Relaxed surfaces of Ta6Nb5Rh (Immm)

Miller indices refer to the conventional cell with roughly a = 4.7 Å, b = 6.6 Å, c = 13.8 Å. A slab's termination, or an adsorbate's site, needn't be the most stable one. Unless it was free, the lattice is the bulk crystal's, which may come from another functional.

A (001) slab with F added as an adsorbate (FNb20Rh4Ta24), relaxed in RPBE with the first 24 atoms held:
49
Lattice="4.7069 6.6182 0 -4.7069 6.6182 0 0 0 26.5269" pbc="T T F"
Nb 0 3.309 6.19
Nb 0 9.927 6.19
Ta -2.353 4.997 6.282
Ta 2.353 4.997 6.282
Ta -2.353 8.239 6.282
Ta 2.353 8.239 6.282
Rh 0 0 6.367
Rh 0 6.618 6.367
Ta 0 1.67 8.472
Nb -2.353 3.309 8.483
Nb 2.353 3.309 8.483
Ta 0 4.949 8.472
Nb -2.353 6.618 8.506
Nb 2.353 6.618 8.506
Ta 0 8.288 8.472
Ta 0 11.567 8.472
Nb 0 3.309 10.839
Nb 0 9.927 10.839
Nb 0 0 10.865
Ta -2.353 4.958 10.856
Ta 2.353 4.958 10.856
Nb 0 6.618 10.865
Ta -2.353 8.278 10.856
Ta 2.353 8.278 10.856
Ta -0.001 1.671 13.162
Ta 0 4.943 13.159
Nb -2.354 6.623 13.164
Nb 2.352 6.616 13.153
Ta -0.005 8.29 13.155
Rh -2.352 9.926 13.167
Rh 2.349 9.928 13.163
Ta 0.001 11.572 13.161
Nb -0.01 3.3 15.465
Ta -2.35 4.958 15.463
Ta 2.353 4.953 15.462
Nb -0.003 6.614 15.461
Nb 4.697 6.623 15.464
Ta -2.354 8.278 15.501
Ta 2.351 8.275 15.472
Nb 0.001 9.933 15.469
Ta -0.087 1.67 17.72
Ta -0.028 4.934 17.67
Ta 0.064 8.289 17.663
Ta -0.022 11.576 17.682
Nb -2.354 3.333 17.807
Nb -2.343 6.607 17.796
Nb 2.358 6.586 17.758
Nb -2.335 9.927 17.834
F -3.147 8.261 19.206

A (001) slab with F added as an adsorbate (FNb20Rh4Ta24), relaxed in RPBE with the first 24 atoms held:
49
Lattice="4.7069 6.6182 0 -4.7069 6.6182 0 0 0 26.5269" pbc="T T F"
Nb -2.353 3.309 6.225
Nb 2.353 3.309 6.225
Ta 0 1.67 6.328
Ta 0 4.948 6.328
Nb -2.353 6.618 6.275
Nb 2.353 6.618 6.275
Ta 0 8.288 6.328
Ta 0 11.566 6.328
Nb 0 0 8.558
Nb 0 3.309 8.556
Ta -2.353 4.956 8.555
Ta 2.353 4.956 8.555
Nb 0 6.618 8.558
Ta -2.353 8.28 8.555
Ta 2.353 8.28 8.555
Nb 0 9.927 8.556
Ta 0 1.668 10.865
Rh -2.353 3.309 10.865
Rh 2.353 3.309 10.865
Ta 0 4.95 10.865
Nb -2.353 6.618 10.865
Nb 2.353 6.618 10.865
Ta 0 8.287 10.865
Ta 0 11.568 10.865
Nb -0.001 0.005 13.175
Nb -0.001 3.308 13.193
Ta -2.353 4.946 13.155
Ta 2.353 4.952 13.159
Nb 0.001 6.612 13.176
Ta -2.355 8.28 13.156
Ta 2.353 8.282 13.169
Nb 0.007 9.921 13.171
Nb 2.348 3.309 15.542
Nb -2.353 6.628 15.5
Nb 2.353 6.614 15.495
Ta 0.009 8.293 15.544
Ta -0.001 11.555 15.524
Ta -0.012 1.666 15.571
Nb -2.351 3.305 15.576
Ta 0.008 4.95 15.556
Rh 0.034 6.629 17.648
Rh 0.004 13.19 17.618
Ta 2.352 5.022 17.727
Ta -2.395 5.088 17.692
Ta -2.33 8.263 17.738
Ta 2.29 8.223 17.848
Nb -0.018 9.94 17.816
Nb 0.044 3.277 17.872
F -1.345 2.491 19.415

A (001) slab with F added as an adsorbate (FNb20Rh4Ta24), relaxed in RPBE with the first 24 atoms held:
49
Lattice="4.7069 6.6182 0 -4.7069 6.6182 0 0 0 26.5269" pbc="T T F"
Nb -2.353 3.309 6.225
Nb 2.353 3.309 6.225
Ta 0 1.67 6.328
Ta 0 4.948 6.328
Nb -2.353 6.618 6.275
Nb 2.353 6.618 6.275
Ta 0 8.288 6.328
Ta 0 11.566 6.328
Nb 0 0 8.558
Nb 0 3.309 8.556
Ta -2.353 4.956 8.555
Ta 2.353 4.956 8.555
Nb 0 6.618 8.558
Ta -2.353 8.28 8.555
Ta 2.353 8.28 8.555
Nb 0 9.927 8.556
Ta 0 1.668 10.865
Rh -2.353 3.309 10.865
Rh 2.353 3.309 10.865
Ta 0 4.95 10.865
Nb -2.353 6.618 10.865
Nb 2.353 6.618 10.865
Ta 0 8.287 10.865
Ta 0 11.568 10.865
Nb -0.002 3.309 13.176
Ta -2.354 4.951 13.162
Ta 2.352 4.959 13.155
Nb -0.004 6.624 13.179
Nb 4.703 6.613 13.179
Ta -2.355 8.277 13.155
Ta 2.353 8.285 13.162
Nb -0.004 9.927 13.187
Ta -0.004 1.673 15.541
Nb 2.348 3.309 15.533
Ta -0.004 4.945 15.541
Nb -2.358 6.613 15.508
Nb 2.349 6.623 15.508
Nb -2.353 3.309 15.57
Ta -0.014 8.281 15.558
Ta -0.014 11.573 15.558
Ta 2.349 5.043 17.737
Rh -0.035 6.598 17.655
Rh 4.672 6.638 17.655
Ta -2.358 8.194 17.737
Nb 0.062 3.309 17.822
Ta -2.288 4.982 17.787
Ta 2.419 8.254 17.787
Nb -0.121 9.927 17.807
F 1.603 9.927 19.21

A (001) slab with F added as an adsorbate (FNb20Rh4Ta24), relaxed in RPBE with the first 24 atoms held:
49
Lattice="4.7069 6.6182 0 -4.7069 6.6182 0 0 0 26.5269" pbc="T T F"
Nb -2.353 3.309 6.225
Nb 2.353 3.309 6.225
Ta 0 1.67 6.328
Ta 0 4.948 6.328
Nb -2.353 6.618 6.275
Nb 2.353 6.618 6.275
Ta 0 8.288 6.328
Ta 0 11.566 6.328
Nb 0 0 8.558
Nb 0 3.309 8.556
Ta -2.353 4.956 8.555
Ta 2.353 4.956 8.555
Nb 0 6.618 8.558
Ta -2.353 8.28 8.555
Ta 2.353 8.28 8.555
Nb 0 9.927 8.556
Ta 0 1.668 10.865
Rh -2.353 3.309 10.865
Rh 2.353 3.309 10.865
Ta 0 4.95 10.865
Nb -2.353 6.618 10.865
Nb 2.353 6.618 10.865
Ta 0 8.287 10.865
Ta 0 11.568 10.865
Nb 0.006 3.302 13.18
Ta -2.353 4.943 13.154
Ta 2.353 4.949 13.155
Nb -4.703 6.618 13.181
Nb -0.004 6.618 13.181
Ta -2.354 8.28 13.175
Ta 2.353 8.279 13.153
Nb -0.007 9.92 13.179
Ta -0.006 4.928 15.536
Nb -2.354 6.599 15.49
Nb 2.353 6.611 15.505
Nb 2.353 9.91 15.536
Ta 0.005 11.546 15.535
Ta 0.016 1.662 15.566
Ta -0.017 8.281 15.564
Nb -2.354 9.912 15.567
Rh -4.695 6.603 17.638
Rh -0.015 6.606 17.639
Ta -2.352 5.008 17.699
Ta 2.353 5.03 17.693
Ta 2.352 8.224 17.742
Nb -0.035 3.305 17.823
Nb 0.031 9.924 17.821
Ta -2.352 8.215 18.009
F -2.381 8.424 19.921

A (100) slab with F added as an adsorbate (FNb20Rh4Ta24), relaxed in RPBE with the first 24 atoms held:
49
Lattice="6.6182 0 0 0 13.9235 0 0 0 21.9603" pbc="T T F"
Nb 0 2.283 6.212
Nb 3.309 2.291 6.227
Nb 0 11.64 6.212
Nb 3.309 11.633 6.227
Ta 1.679 0 6.331
Ta 4.939 0 6.331
Ta 1.626 4.623 6.321
Ta 4.993 4.623 6.321
Nb 3.309 6.962 6.259
Ta 1.626 9.3 6.321
Ta 4.993 9.3 6.321
Rh 0 6.962 6.444
Ta 1.657 2.292 8.544
Ta 4.961 2.292 8.544
Nb 3.309 4.631 8.538
Ta 1.672 6.962 8.516
Ta 4.946 6.962 8.516
Nb 3.309 9.293 8.538
Ta 1.657 11.631 8.544
Ta 4.961 11.631 8.544
Nb 0 0 8.582
Rh 3.309 0 8.608
Nb 0 4.612 8.56
Nb 0 9.311 8.56
Ta 1.635 0.004 10.931
Ta 4.981 0.005 10.934
Nb 0 2.332 10.912
Nb 3.308 2.348 10.891
Ta 1.644 4.666 10.913
Ta 4.956 4.657 10.913
Rh 0.001 6.955 10.854
Nb 3.301 6.961 10.874
Ta 4.962 9.275 10.906
Nb 3.311 11.578 10.899
Nb 6.615 11.594 10.921
Ta 1.65 9.253 10.952
Rh 3.313 0.02 13.02
Ta 1.685 2.322 13.137
Ta 4.933 2.327 13.139
Ta 5.01 6.948 13.058
Ta 1.693 11.661 13.11
Nb 6.614 0.023 13.198
Nb 6.612 4.632 13.243
Nb 3.286 4.661 13.241
Ta 1.596 6.93 13.156
Ta 4.942 11.595 13.152
Nb 3.354 9.271 13.297
Nb 6.587 9.288 13.276
F 1.71 8.469 14.69

A (100) slab with F added as an adsorbate (FNb20Rh4Ta24), relaxed in RPBE with the first 24 atoms held:
49
Lattice="6.6182 0 0 0 13.9235 0 0 0 21.9603" pbc="T T F"
Nb 0 2.283 6.212
Nb 3.309 2.291 6.227
Nb 0 11.64 6.212
Nb 3.309 11.633 6.227
Ta 1.679 0 6.331
Ta 4.939 0 6.331
Ta 1.626 4.623 6.321
Ta 4.993 4.623 6.321
Nb 3.309 6.962 6.259
Ta 1.626 9.3 6.321
Ta 4.993 9.3 6.321
Rh 0 6.962 6.444
Ta 1.657 2.292 8.544
Ta 4.961 2.292 8.544
Nb 3.309 4.631 8.538
Ta 1.672 6.962 8.516
Ta 4.946 6.962 8.516
Nb 3.309 9.293 8.538
Ta 1.657 11.631 8.544
Ta 4.961 11.631 8.544
Nb 0 0 8.582
Rh 3.309 0 8.608
Nb 0 4.612 8.56
Nb 0 9.311 8.56
Rh 0 6.962 10.845
Ta 1.634 0.006 10.941
Ta 4.985 0.006 10.941
Nb 0 2.331 10.903
Nb 3.309 2.342 10.94
Ta 1.65 4.672 10.914
Ta 4.968 4.672 10.914
Nb 3.309 6.967 10.875
Ta 1.653 9.255 10.907
Ta 4.965 9.255 10.907
Nb 0 11.593 10.92
Nb 3.309 11.567 10.89
Rh 3.309 13.834 12.998
Ta 1.63 6.982 13.139
Ta 4.988 6.982 13.139
Ta 1.683 11.566 13.133
Ta 4.936 11.566 13.133
Nb 0 0.014 13.201
Ta 1.635 2.311 13.196
Ta 4.983 2.311 13.196
Nb 0 4.684 13.214
Nb 3.309 4.759 13.221
Nb 0 9.261 13.226
Nb 3.309 9.253 13.246
F 3.309 2.848 14.596

A (100) slab with F added as an adsorbate (FNb20Rh4Ta24), relaxed in RPBE with the first 24 atoms held:
49
Lattice="6.6182 0 0 0 13.9235 0 0 0 21.9603" pbc="T T F"
Nb 0 2.283 6.212
Nb 3.309 2.291 6.227
Nb 0 11.64 6.212
Nb 3.309 11.633 6.227
Ta 1.679 0 6.331
Ta 4.939 0 6.331
Ta 1.626 4.623 6.321
Ta 4.993 4.623 6.321
Nb 3.309 6.962 6.259
Ta 1.626 9.3 6.321
Ta 4.993 9.3 6.321
Rh 0 6.962 6.444
Ta 1.657 2.292 8.544
Ta 4.961 2.292 8.544
Nb 3.309 4.631 8.538
Ta 1.672 6.962 8.516
Ta 4.946 6.962 8.516
Nb 3.309 9.293 8.538
Ta 1.657 11.631 8.544
Ta 4.961 11.631 8.544
Nb 0 0 8.582
Rh 3.309 0 8.608
Nb 0 4.612 8.56
Nb 0 9.311 8.56
Rh 0 6.956 10.845
Ta 1.643 0 10.949
Ta 4.975 0 10.949
Nb 3.309 2.352 10.894
Ta 1.659 4.669 10.915
Ta 4.959 4.669 10.915
Nb 3.309 6.959 10.873
Ta 1.652 9.249 10.905
Ta 4.967 9.249 10.905
Nb 0 11.587 10.907
Nb 3.309 11.572 10.89
Nb 0 2.336 10.955
Rh 3.309 13.893 13.019
Ta 1.626 6.981 13.138
Ta 4.992 6.981 13.138
Ta 1.672 11.576 13.135
Ta 4.947 11.576 13.135
Ta 1.712 2.38 13.175
Ta 4.906 2.38 13.175
Nb 0 4.763 13.226
Nb 3.309 9.24 13.238
Nb 0 9.252 13.23
Nb 0 13.825 13.192
Nb 3.309 4.687 13.259
F 0 1.623 14.601

A (100) slab with F added as an adsorbate (FNb20Rh4Ta24), relaxed in RPBE with the first 24 atoms held:
49
Lattice="6.6182 0 0 0 13.9235 0 0 0 21.9603" pbc="T T F"
Nb 0 2.283 6.212
Nb 3.309 2.291 6.227
Nb 0 11.64 6.212
Nb 3.309 11.633 6.227
Ta 1.679 0 6.331
Ta 4.939 0 6.331
Ta 1.626 4.623 6.321
Ta 4.993 4.623 6.321
Nb 3.309 6.962 6.259
Ta 1.626 9.3 6.321
Ta 4.993 9.3 6.321
Rh 0 6.962 6.444
Ta 1.657 2.292 8.544
Ta 4.961 2.292 8.544
Nb 3.309 4.631 8.538
Ta 1.672 6.962 8.516
Ta 4.946 6.962 8.516
Nb 3.309 9.293 8.538
Ta 1.657 11.631 8.544
Ta 4.961 11.631 8.544
Nb 0 0 8.582
Rh 3.309 0 8.608
Nb 0 4.612 8.56
Nb 0 9.311 8.56
Ta 1.632 0 10.936
Ta 4.979 0 10.919
Nb 3.298 2.344 10.892
Nb 6.614 2.333 10.918
Ta 4.946 4.639 10.905
Ta 1.633 4.688 10.936
Nb 3.305 6.962 10.885
Rh 6.616 6.962 10.861
Ta 1.633 9.236 10.936
Ta 4.946 9.284 10.905
Nb 3.298 11.579 10.892
Nb 6.614 11.591 10.918
Rh 3.299 0 13.01
Ta 5.011 6.962 13.009
Ta 1.678 2.33 13.142
Ta 4.917 2.296 13.134
Ta 1.678 11.594 13.142
Ta 4.917 11.627 13.134
Nb 6.617 0 13.196
Nb 3.304 4.633 13.236
Nb 6.591 4.606 13.223
Nb 3.304 9.29 13.236
Nb 6.591 9.317 13.223
Ta 1.613 6.962 13.449
F 1.704 6.962 15.366

A (123) slab with F added as an adsorbate (FNb20Rh4Ta24), relaxed in RPBE with the first 24 atoms held:
49
Lattice="8.0594 0 0 -0.0316 11.5073 0 0 0 21.9393" pbc="T T F"
Nb 1.981 0.014 6.217
Nb 7.371 1.925 6.213
Nb 4.669 3.828 6.222
Ta 1.985 2.884 6.329
Ta 7.29 4.827 6.326
Nb 1.966 5.769 6.264
Ta 4.676 6.729 6.343
Ta 1.949 8.694 6.338
Nb 4.657 9.636 6.255
Ta 4.732 0.936 6.357
Rh 7.325 7.701 6.442
Ta 7.345 10.546 6.354
Ta 0.621 0.977 8.529
Ta 6.006 2.861 8.518
Nb 0.602 3.845 8.535
Ta 3.302 4.814 8.516
Ta 0.607 6.741 8.521
Ta 5.986 8.673 8.528
Ta 3.32 10.59 8.538
Rh 6.029 0.035 8.568
Nb 3.324 1.948 8.555
Nb 5.962 5.732 8.555
Nb 3.313 7.7 8.552
Nb 0.63 9.642 8.566
Nb 1.986 0.04 10.9
Nb 7.321 1.942 10.888
Ta 1.964 2.9 10.904
Rh 4.639 3.851 10.883
Ta 7.304 4.803 10.899
Nb 1.935 5.744 10.866
Ta 4.634 6.724 10.904
Nb 7.305 7.688 10.878
Ta 1.944 8.648 10.91
Nb 4.657 9.658 10.887
Ta 7.31 10.572 10.914
Ta 4.647 1.023 10.955
Rh 3.283 7.674 13
Ta 0.624 1.001 13.082
Ta 5.934 3.001 13.127
Ta 3.287 4.841 13.055
Ta 0.631 6.709 13.09
Ta 5.932 8.659 13.1
Ta 3.283 10.502 13.078
Nb 0.607 3.867 13.212
Nb 5.975 5.772 13.19
Nb 0.533 9.613 13.182
Nb 5.987 0.016 13.268
Nb 3.285 1.955 13.258
F 5.163 1.676 14.668

A (123) slab with F added as an adsorbate (FNb20Rh4Ta24), relaxed in RPBE with the first 24 atoms held:
49
Lattice="8.0594 0 0 -0.0316 11.5073 0 0 0 21.9393" pbc="T T F"
Nb 1.981 0.014 6.217
Nb 7.371 1.925 6.213
Nb 4.669 3.828 6.222
Ta 1.985 2.884 6.329
Ta 7.29 4.827 6.326
Nb 1.966 5.769 6.264
Ta 4.676 6.729 6.343
Ta 1.949 8.694 6.338
Nb 4.657 9.636 6.255
Ta 4.732 0.936 6.357
Rh 7.325 7.701 6.442
Ta 7.345 10.546 6.354
Ta 0.621 0.977 8.529
Ta 6.006 2.861 8.518
Nb 0.602 3.845 8.535
Ta 3.302 4.814 8.516
Ta 0.607 6.741 8.521
Ta 5.986 8.673 8.528
Ta 3.32 10.59 8.538
Rh 6.029 0.035 8.568
Nb 3.324 1.948 8.555
Nb 5.962 5.732 8.555
Nb 3.313 7.7 8.552
Nb 0.63 9.642 8.566
Nb 1.996 0.036 10.903
Ta 4.648 1.024 10.915
Nb 7.324 1.924 10.88
Ta 1.961 2.902 10.911
Rh 4.623 3.856 10.874
Ta 7.297 4.792 10.905
Nb 1.936 5.753 10.918
Ta 4.644 6.712 10.917
Nb 7.315 7.691 10.875
Ta 1.96 8.651 10.913
Nb 4.671 9.665 10.878
Ta 7.325 10.573 10.913
Rh 3.362 7.775 12.967
Ta 0.598 0.994 13.118
Ta 5.92 2.932 13.092
Ta 3.307 4.82 13.125
Ta 6 8.668 13.092
Ta 3.352 10.572 13.113
Nb 5.987 0.046 13.207
Nb 3.272 1.941 13.2
Nb 0.548 3.793 13.2
Nb 5.957 5.744 13.183
Ta 0.604 6.738 13.157
Nb 0.618 9.599 13.167
F 1.715 5.339 14.56

A (123) slab with F added as an adsorbate (FNb20Rh4Ta24), relaxed in RPBE with the first 24 atoms held:
49
Lattice="8.0594 0 0 -0.0316 11.5073 0 0 0 21.9393" pbc="T T F"
Nb 1.981 0.014 6.217
Nb 7.371 1.925 6.213
Nb 4.669 3.828 6.222
Ta 1.985 2.884 6.329
Ta 7.29 4.827 6.326
Nb 1.966 5.769 6.264
Ta 4.676 6.729 6.343
Ta 1.949 8.694 6.338
Nb 4.657 9.636 6.255
Ta 4.732 0.936 6.357
Rh 7.325 7.701 6.442
Ta 7.345 10.546 6.354
Ta 0.621 0.977 8.529
Ta 6.006 2.861 8.518
Nb 0.602 3.845 8.535
Ta 3.302 4.814 8.516
Ta 0.607 6.741 8.521
Ta 5.986 8.673 8.528
Ta 3.32 10.59 8.538
Rh 6.029 0.035 8.568
Nb 3.324 1.948 8.555
Nb 5.962 5.732 8.555
Nb 3.313 7.7 8.552
Nb 0.63 9.642 8.566
Nb 2.001 0.038 10.902
Ta 4.655 1.005 10.909
Nb 7.337 1.929 10.87
Ta 1.983 2.908 10.918
Rh 4.62 3.854 10.893
Ta 7.315 4.798 10.899
Nb 1.942 5.742 10.876
Ta 4.633 6.684 10.938
Nb 7.308 7.671 10.894
Ta 1.962 8.645 10.903
Nb 4.675 9.649 10.874
Ta 7.334 10.565 10.916
Ta 5.939 2.893 13.033
Rh 3.28 7.747 12.954
Ta 0.614 0.993 13.109
Ta 0.638 6.672 13.087
Ta 5.984 8.665 13.083
Ta 3.35 10.55 13.105
Nb 6.001 0.031 13.214
Nb 3.287 1.924 13.22
Nb 0.616 3.875 13.215
Ta 3.303 4.795 13.243
Nb 0.609 9.616 13.175
Nb 5.961 5.736 13.268
F 4.405 5.451 14.873
